Relaxed structures from a DFT study of the gas-phase silylation MoO2(acac)2 + Si2H6 → MoO2(SiH3)(acac) + SiH3OC(CH3)(CHC(CH3)(O)); acac: acetylacetonate

They can include metastable forms and fragments. Learned potentials proposed many of the starting structures.

A free molecule (5 C, 10 H, 1 Mo, 4 O and 1 Si atoms, singlet), relaxed in ωB97X-D3(BJ):
21
pbc="F F F"
Mo 1.668 -0.915 -0.703
C -2.587 0.366 -0.461
H -3.21 0.981 0.202
H -2.989 -0.657 -0.509
H -2.615 0.774 -1.483
C -1.156 0.301 -0.007
O -0.387 -0.405 -0.745
C -0.733 0.978 1.145
H -1.455 1.559 1.717
C 0.595 0.924 1.574
C 1.049 1.65 2.808
H 1.854 2.349 2.533
H 1.478 0.92 3.512
H 0.231 2.197 3.292
O 1.51 0.267 0.964
O 2.251 -2.367 -0.105
O 2.823 -0.138 -1.637
Si 0.597 -2.034 -2.723
H 1.566 -2.833 -3.519
H -0.495 -2.931 -2.256
H 0.004 -0.987 -3.599

The products' complex (10 C, 20 H, 1 Mo, 6 O and 2 Si atoms, singlet), relaxed in ωB97X-D3(BJ):
39
pbc="F F F"
Mo -0.357 -1.157 2.31
C -0.738 3.119 1.46
H -1.367 3.765 0.834
H 0.322 3.323 1.244
H -0.914 3.335 2.524
C -0.994 1.664 1.2
O -0.353 0.854 1.967
C -1.847 1.245 0.183
H -2.357 1.993 -0.422
C -1.964 -0.106 -0.17
C -2.739 -0.51 -1.388
H -3.48 0.25 -1.669
H -2.02 -0.615 -2.217
H -3.225 -1.481 -1.218
O -1.398 -1.063 0.468
C 2.907 0.842 1.179
H 3.729 1.539 0.951
H 3.306 -0.107 1.556
H 2.283 1.301 1.961
C 2.072 0.644 -0.048
O 1.572 1.79 -0.511
C 1.84 -0.586 -0.589
H 2.302 -1.447 -0.106
C 0.951 -0.808 -1.712
C 0.677 -2.23 -2.127
H 1.596 -2.834 -2.11
H -0.022 -2.674 -1.4
H 0.223 -2.251 -3.127
O 0.381 0.124 -2.296
O -1.156 -1.265 3.777
O 1.255 -1.598 2.481
Si -1.073 -3.519 1.689
H -0.458 -3.921 0.395
H -0.686 -4.523 2.716
H -2.552 -3.545 1.524
Si 1.116 2.359 -2.04
H 1.946 1.85 -3.154
H -0.337 2.467 -2.277
H 1.559 3.774 -1.84
